Relaxed structures: Fd-3m Si(110) on R-3m TlErS2(0001)

6 cells of Si(110) on 10 of TlErS2(0001), with [1-1-2] along [1-100]; the film is strained by +4.9% and +2.7% in the plane and −1.6% along its normal. The learned potential PET-MAD placed the film on the substrate, for up to three pairs of terminations. DFT then relaxed up to 6 Å on each side of the interface, with the rest of the substrate held and the rest of the film rigid, and the same atoms of each slab alone.

The interface (Er30H12S60Si144Tl30), relaxed in r2SCAN+rVV10:
276
Lattice="-5.9181 -3.4168 0 9.8634 -17.084 0 0 0 60.48" pbc="T T F"
Tl 5.825 -17.135 7.427
Tl 3.853 -13.718 7.427
Tl 1.88 -10.301 7.427
Tl -0.093 -6.885 7.427
Tl -2.065 -3.468 7.427
S 7.854 -18.24 9.289
S 5.881 -14.823 9.289
S 3.909 -11.406 9.289
S 1.936 -7.99 9.289
S -0.037 -4.573 9.289
S 3.97 -18.202 9.355
S 1.997 -14.785 9.355
S 0.024 -11.369 9.355
S -1.949 -7.952 9.355
S -3.921 -4.535 9.355
Er 7.904 -15.935 10.795
Er 5.931 -12.518 10.795
Er 3.958 -9.101 10.795
Er 1.985 -5.684 10.795
Er 0.013 -2.268 10.795
Er 5.901 -19.367 10.872
Er 3.929 -15.951 10.872
Er 1.956 -12.534 10.872
Er -0.017 -9.117 10.872
Er -1.99 -5.7 10.872
S 9.831 -17.098 12.341
S 7.858 -13.681 12.341
S 5.885 -10.264 12.341
S 3.913 -6.847 12.341
S 1.94 -3.43 12.341
S 5.948 -17.061 12.362
S 3.975 -13.644 12.362
S 2.003 -10.227 12.362
S 0.03 -6.81 12.362
S -1.943 -3.393 12.362
Tl 3.945 -18.223 14.593
Tl 1.973 -14.806 14.593
Tl 5.918 -14.806 14.593
Tl 0 -11.389 14.593
Tl 3.945 -11.389 14.593
Tl -1.973 -7.973 14.593
Tl 1.973 -7.973 14.593
Tl -3.945 -4.556 14.593
Tl 0 -4.556 14.593
Tl -1.973 -1.139 14.593
S 3.945 -15.945 16.85
S 7.891 -15.945 16.85
S 1.973 -12.528 16.85
S 5.918 -12.528 16.85
S 0 -9.111 16.85
S 3.945 -9.111 16.85
S -1.973 -5.695 16.85
S 1.973 -5.695 16.85
S -3.945 -2.278 16.85
S 0 -2.278 16.85
Er 5.918 -17.084 18.328
Er 3.945 -13.667 18.328
Er 7.891 -13.667 18.328
Er 1.973 -10.25 18.328
Er 5.918 -10.25 18.328
Er 0 -6.834 18.328
Er 3.945 -6.834 18.328
Er -1.973 -3.417 18.328
Er 1.973 -3.417 18.328
Er 0 0 18.328
S 3.945 -18.223 19.806
S 1.973 -14.806 19.806
S 5.918 -14.806 19.806
S 0 -11.389 19.806
S 3.945 -11.389 19.806
S -1.973 -7.973 19.806
S 1.973 -7.973 19.806
S -3.945 -4.556 19.806
S 0 -4.556 19.806
S -1.973 -1.139 19.806
Tl 3.945 -15.945 22.063
Tl 7.891 -15.945 22.063
Tl 1.973 -12.528 22.063
Tl 5.918 -12.528 22.063
Tl 0 -9.111 22.063
Tl 3.945 -9.111 22.063
Tl -1.973 -5.695 22.063
Tl 1.973 -5.695 22.063
Tl -3.945 -2.278 22.063
Tl 0 -2.278 22.063
S 3.955 -20.486 24.318
S 5.921 -17.072 24.285
S 2.007 -17.006 24.314
S 3.918 -13.652 24.318
S 1.928 -10.252 24.348
S -0.035 -6.864 24.318
S -1.984 -3.37 24.313
S 1.97 -3.421 24.298
S 5.921 -10.276 24.369
S 3.931 -6.821 24.357
Er 5.96 -14.8 25.749
Er 3.934 -18.193 25.823
Er 7.886 -18.13 25.826
Er -0.041 -11.44 25.78
Er 3.939 -11.41 25.813
Er -2.052 -7.922 25.831
Er 1.961 -7.93 25.79
Er -0.051 -4.554 25.768
Er -3.917 -4.55 25.801
Er 2.021 -14.826 25.886
S 5.911 -19.353 27.198
S 7.897 -15.884 27.239
S 0.005 -2.249 27.23
S 4.041 -15.864 27.324
S 1.939 -12.505 27.292
S 5.922 -12.539 27.284
S 0.001 -9.136 27.301
S 3.856 -9.132 27.313
S -1.953 -5.704 27.271
S 1.895 -5.636 27.294
Tl 1.845 -10.312 28.791
Tl 5.555 -14.346 29.32
Tl 0.053 -6.999 29.389
Tl 0.812 -3.456 29.442
Tl 4.824 -19.223 29.63
Si 3.256 -16.931 30.922
Si -1.466 -4.217 30.933
Si 8.704 -17.243 30.951
Si 3.649 -12.929 30.959
Si 2.608 -6.697 30.952
Si -2.989 -6.127 31.04
Si -2.624 -2.099 30.976
Si 7.522 -15.194 31.149
Si -1.892 -8.207 31.124
Si 2.534 -10.75 31.249
Si 2.338 -14.808 31.382
Si 3.643 -8.705 31.463
Si 5.866 -19.069 32.933
Si 4.599 -16.986 32.917
Si 0.552 -14.552 32.876
Si 4.947 -12.988 32.934
Si -0.531 -12.393 32.934
Si 0.882 -10.487 32.907
Si -0.317 -8.361 32.881
Si 1.215 -6.502 32.879
Si -4.45 -5.928 32.904
Si -0.055 -4.396 32.87
Si -5.616 -3.787 32.876
Si 6.082 -15.108 32.982
Si 8.775 -17.352 34.789
Si 3.183 -16.805 34.791
Si 7.574 -15.249 34.81
Si 2.007 -14.679 34.776
Si 3.509 -12.787 34.789
Si 2.327 -10.662 34.781
Si 3.857 -8.799 34.761
Si -1.749 -8.232 34.772
Si 2.639 -6.68 34.761
Si -2.974 -6.112 34.765
Si -1.426 -4.261 34.788
Si -2.605 -2.141 34.812
Si 5.817 -19.062 36.677
Si 4.615 -16.94 36.677
Si 6.146 -15.076 36.677
Si 0.556 -14.506 36.677
Si 4.944 -12.953 36.677
Si -0.646 -12.384 36.677
Si 0.885 -10.52 36.677
Si -0.317 -8.398 36.677
Si 1.214 -6.534 36.677
Si -4.375 -5.964 36.677
Si 0.012 -4.411 36.677
Si -5.577 -3.842 36.677
Si 8.776 -17.353 38.567
Si 3.187 -16.784 38.567
Si 7.574 -15.231 38.567
Si 1.985 -14.662 38.567
Si 3.515 -12.798 38.567
Si 2.313 -10.675 38.567
Si 3.844 -8.812 38.567
Si -1.745 -8.242 38.567
Si 2.642 -6.689 38.567
Si -2.947 -6.12 38.567
Si -1.416 -4.256 38.567
Si -2.619 -2.134 38.567
Si 5.817 -19.062 40.457
Si 4.615 -16.94 40.457
Si 6.146 -15.076 40.457
Si 0.556 -14.506 40.457
Si 4.944 -12.953 40.457
Si -0.646 -12.384 40.457
Si 0.885 -10.52 40.457
Si -0.317 -8.398 40.457
Si 1.214 -6.534 40.457
Si -4.375 -5.964 40.457
Si 0.012 -4.411 40.457
Si -5.577 -3.842 40.457
Si 8.776 -17.353 42.347
Si 3.187 -16.784 42.347
Si 7.574 -15.231 42.347
Si 1.985 -14.662 42.347
Si 3.515 -12.798 42.347
Si 2.313 -10.675 42.347
Si 3.844 -8.812 42.347
Si -1.745 -8.242 42.347
Si 2.642 -6.689 42.347
Si -2.947 -6.12 42.347
Si -1.416 -4.256 42.347
Si -2.619 -2.134 42.347
Si 5.817 -19.062 44.237
Si 4.615 -16.94 44.237
Si 6.146 -15.076 44.237
Si 0.556 -14.506 44.237
Si 4.944 -12.953 44.237
Si -0.646 -12.384 44.237
Si 0.885 -10.52 44.237
Si -0.317 -8.398 44.237
Si 1.214 -6.534 44.237
Si -4.375 -5.964 44.237
Si 0.012 -4.411 44.237
Si -5.577 -3.842 44.237
Si 8.776 -17.353 46.127
Si 3.187 -16.784 46.127
Si 7.574 -15.231 46.127
Si 1.985 -14.662 46.127
Si 3.515 -12.798 46.127
Si 2.313 -10.675 46.127
Si 3.844 -8.812 46.127
Si -1.745 -8.242 46.127
Si 2.642 -6.689 46.127
Si -2.947 -6.12 46.127
Si -1.416 -4.256 46.127
Si -2.619 -2.134 46.127
Si 5.813 -19.058 48.011
Si 4.616 -16.934 48.013
Si 6.141 -15.072 48.011
Si 0.552 -14.502 48.011
Si 4.945 -12.948 48.013
Si -0.644 -12.379 48.013
Si 0.881 -10.516 48.011
Si -0.316 -8.392 48.013
Si 1.21 -6.53 48.011
Si -4.38 -5.96 48.011
Si 0.013 -4.406 48.013
Si -5.576 -3.837 48.013
Si 8.763 -17.343 49.891
Si 3.174 -16.773 49.891
Si 7.584 -15.224 49.891
Si 1.994 -14.655 49.891
Si 3.503 -12.787 49.891
Si 2.323 -10.669 49.891
Si 3.832 -8.801 49.891
Si -1.758 -8.232 49.891
Si 2.652 -6.683 49.891
Si -2.937 -6.113 49.891
Si -1.429 -4.245 49.891
Si -2.609 -2.127 49.891
Si 5.783 -19.041 51.726
Si 4.644 -16.935 51.727
Si 6.112 -15.055 51.726
Si 0.522 -14.485 51.726
Si 4.972 -12.948 51.727
Si -0.617 -12.379 51.727
Si 0.851 -10.499 51.726
Si -0.288 -8.393 51.727
Si 1.18 -6.513 51.726
Si -4.409 -5.943 51.726
Si 0.041 -4.407 51.727
Si -5.549 -3.837 51.727
H 3.857 -16.878 52.998
H 6.901 -15.112 52.995
H 1.312 -14.543 52.995
H 4.186 -12.891 52.998
H 1.64 -10.556 52.995
H 4.514 -8.905 52.998
H -1.075 -8.336 52.998
H 1.969 -6.57 52.995
H -3.62 -6 52.995
H -0.746 -4.349 52.998
H -3.291 -2.014 52.995
H -0.417 -0.363 52.998

The strained slab of Fd-3m Si(110) alone (H12Si144), relaxed in r2SCAN+rVV10:
156
Lattice="-5.9181 -3.4168 0 9.8634 -17.084 0 0 0 35.84" pbc="T T F"
Si 7.56 -15.224 6.919
Si 1.972 -14.655 6.922
Si 2.299 -10.669 6.919
Si 2.629 -6.683 6.922
Si -2.961 -6.112 6.92
Si -2.631 -2.126 6.921
Si 8.462 -17.315 7.533
Si 2.873 -16.746 7.534
Si 3.202 -12.759 7.534
Si 3.53 -8.774 7.534
Si -2.06 -8.203 7.534
Si -1.73 -4.218 7.534
Si 5.85 -19.049 8.818
Si 6.18 -15.063 8.818
Si 0.59 -14.493 8.818
Si 5.061 -12.952 8.85
Si 0.919 -10.507 8.818
Si 1.247 -6.521 8.819
Si -4.341 -5.951 8.818
Si 0.129 -4.409 8.85
Si -5.46 -3.84 8.85
Si 4.732 -16.938 8.85
Si -0.529 -12.382 8.85
Si -0.2 -8.396 8.85
Si 8.761 -17.342 10.683
Si 3.171 -16.771 10.684
Si 7.564 -15.225 10.705
Si 1.975 -14.655 10.705
Si 3.5 -12.786 10.683
Si 2.303 -10.67 10.705
Si 3.828 -8.8 10.684
Si -1.761 -8.23 10.684
Si 2.632 -6.683 10.705
Si -2.957 -6.113 10.705
Si -1.431 -4.242 10.683
Si -2.629 -2.127 10.705
Si 5.806 -19.053 12.593
Si 4.604 -16.931 12.593
Si 6.135 -15.067 12.593
Si 0.546 -14.498 12.593
Si 4.933 -12.945 12.593
Si -0.657 -12.375 12.593
Si 0.874 -10.511 12.593
Si -0.328 -8.389 12.593
Si 1.203 -6.525 12.593
Si -4.386 -5.955 12.593
Si 0.001 -4.403 12.593
Si -5.588 -3.833 12.593
Si 8.765 -17.345 14.483
Si 3.176 -16.775 14.483
Si 7.563 -15.223 14.483
Si 1.974 -14.653 14.483
Si 3.505 -12.789 14.483
Si 2.303 -10.667 14.483
Si 3.833 -8.803 14.483
Si -1.756 -8.233 14.483
Si 2.631 -6.681 14.483
Si -2.958 -6.111 14.483
Si -1.427 -4.247 14.483
Si -2.629 -2.125 14.483
Si 5.806 -19.053 16.373
Si 4.604 -16.931 16.373
Si 6.135 -15.067 16.373
Si 0.546 -14.498 16.373
Si 4.933 -12.945 16.373
Si -0.657 -12.375 16.373
Si 0.874 -10.511 16.373
Si -0.328 -8.389 16.373
Si 1.203 -6.525 16.373
Si -4.386 -5.955 16.373
Si 0.001 -4.403 16.373
Si -5.588 -3.833 16.373
Si 8.765 -17.345 18.263
Si 3.176 -16.775 18.263
Si 7.563 -15.223 18.263
Si 1.974 -14.653 18.263
Si 3.505 -12.789 18.263
Si 2.303 -10.667 18.263
Si 3.833 -8.803 18.263
Si -1.756 -8.233 18.263
Si 2.631 -6.681 18.263
Si -2.958 -6.111 18.263
Si -1.427 -4.247 18.263
Si -2.629 -2.125 18.263
Si 5.806 -19.053 20.153
Si 4.604 -16.931 20.153
Si 6.135 -15.067 20.153
Si 0.546 -14.498 20.153
Si 4.933 -12.945 20.153
Si -0.657 -12.375 20.153
Si 0.874 -10.511 20.153
Si -0.328 -8.389 20.153
Si 1.203 -6.525 20.153
Si -4.386 -5.955 20.153
Si 0.001 -4.403 20.153
Si -5.588 -3.833 20.153
Si 8.765 -17.345 22.043
Si 3.176 -16.775 22.043
Si 7.563 -15.223 22.043
Si 1.974 -14.653 22.043
Si 3.505 -12.789 22.043
Si 2.303 -10.667 22.043
Si 3.833 -8.803 22.043
Si -1.756 -8.233 22.043
Si 2.631 -6.681 22.043
Si -2.958 -6.111 22.043
Si -1.427 -4.247 22.043
Si -2.629 -2.125 22.043
Si 5.802 -19.049 23.927
Si 4.606 -16.926 23.928
Si 6.131 -15.063 23.927
Si 0.541 -14.494 23.927
Si 4.934 -12.939 23.928
Si -0.655 -12.37 23.928
Si 0.87 -10.507 23.927
Si -0.326 -8.384 23.928
Si 1.199 -6.521 23.927
Si -4.391 -5.952 23.927
Si 0.003 -4.397 23.928
Si -5.587 -3.828 23.928
Si 8.752 -17.334 25.807
Si 3.163 -16.765 25.807
Si 7.573 -15.216 25.807
Si 1.984 -14.646 25.807
Si 3.492 -12.779 25.807
Si 2.312 -10.66 25.807
Si 3.821 -8.792 25.807
Si -1.769 -8.223 25.807
Si 2.641 -6.674 25.807
Si -2.948 -6.104 25.807
Si -1.44 -4.237 25.807
Si -2.619 -2.118 25.807
Si 5.772 -19.032 27.642
Si 4.633 -16.926 27.643
Si 6.101 -15.046 27.642
Si 0.512 -14.477 27.642
Si 4.962 -12.94 27.643
Si -0.628 -12.37 27.643
Si 0.84 -10.49 27.642
Si -0.299 -8.384 27.643
Si 1.169 -6.504 27.642
Si -4.42 -5.935 27.642
Si 0.03 -4.398 27.643
Si -5.56 -3.829 27.643
H 3.846 -16.869 28.915
H 6.89 -15.103 28.911
H 1.301 -14.534 28.911
H 4.175 -12.883 28.915
H 1.63 -10.548 28.911
H 4.504 -8.896 28.915
H -1.086 -8.327 28.915
H 1.958 -6.561 28.911
H -3.631 -5.992 28.911
H -0.757 -4.341 28.915
H -3.302 -2.006 28.911
H -0.428 -0.354 28.915
